Relaxed structures: P-3m1 MgI2(0001) on P63/mmc BN(0001)

1 cell of MgI2(0001) on 3 of BN(0001), with [2-1-10] along [1-100]; the film is strained by +4.3% and +4.3% in the plane and −2.4% along its normal. The learned potential PET-MAD placed the film on the substrate, for up to three pairs of terminations. DFT then relaxed up to 6 Å on each side of the interface, with the rest of the substrate held and the rest of the film rigid, and the same atoms of each slab alone.

The interface (18 B, 6 I, 3 Mg and 18 N atoms), relaxed in r2SCAN+rVV10:
45
Lattice="0 4.3341 0 -3.7534 -2.1671 0 0 0 50.4" pbc="T T F"
B -3.737 -0.722 6.828
N -3.737 0.723 6.827
N -1.235 0.723 6.827
B -2.486 1.445 6.828
N -2.486 2.89 6.827
B -1.234 3.612 6.828
B -1.261 0.713 10.151
N -2.512 1.436 10.151
N -0.01 1.436 10.151
B -2.512 2.88 10.151
B -0.01 2.88 10.151
N -1.261 3.603 10.151
N -2.502 -1.445 13.519
B -1.251 -0.722 13.519
N -1.251 0.722 13.519
B -2.502 1.445 13.519
B 0 1.445 13.519
N 0 2.889 13.519
B -2.502 -1.445 16.755
N -1.251 -0.722 16.755
B -1.251 0.722 16.755
N -2.502 1.445 16.755
N 0 1.445 16.755
B 0 2.889 16.755
N -2.502 -1.438 20.102
B -3.753 -0.715 20.102
B -1.251 -0.715 20.102
N -3.753 0.729 20.102
N -1.251 0.729 20.102
B -2.502 1.452 20.102
B -1.262 0.715 23.417
N -2.513 1.437 23.409
N -0.011 1.437 23.423
B -2.513 2.882 23.419
B -0.01 2.882 23.418
N -1.261 3.604 23.425
I -2.523 0.09 26.992
Mg -0.019 0.073 28.596
I -1.269 2.237 30.199
I -2.522 0.043 33.672
Mg -0.02 0.044 35.279
I -1.272 2.212 36.885
I -2.527 0.04 40.388
Mg -0.026 0.039 41.993
I -1.276 2.209 43.59

The strained slab of P-3m1 MgI2(0001) alone (6 I and 3 Mg atoms), relaxed in r2SCAN+rVV10:
9
Lattice="0 4.3341 0 -3.7534 -2.1671 0 0 0 30.24" pbc="T T F"
I -2.522 0.032 6.809
Mg -0.018 0.035 8.405
I -1.271 2.201 10.008
I -2.522 0.035 13.514
Mg -0.02 0.036 15.121
I -1.272 2.204 16.727
I -2.527 0.032 20.23
Mg -0.026 0.031 21.835
I -1.276 2.201 23.431
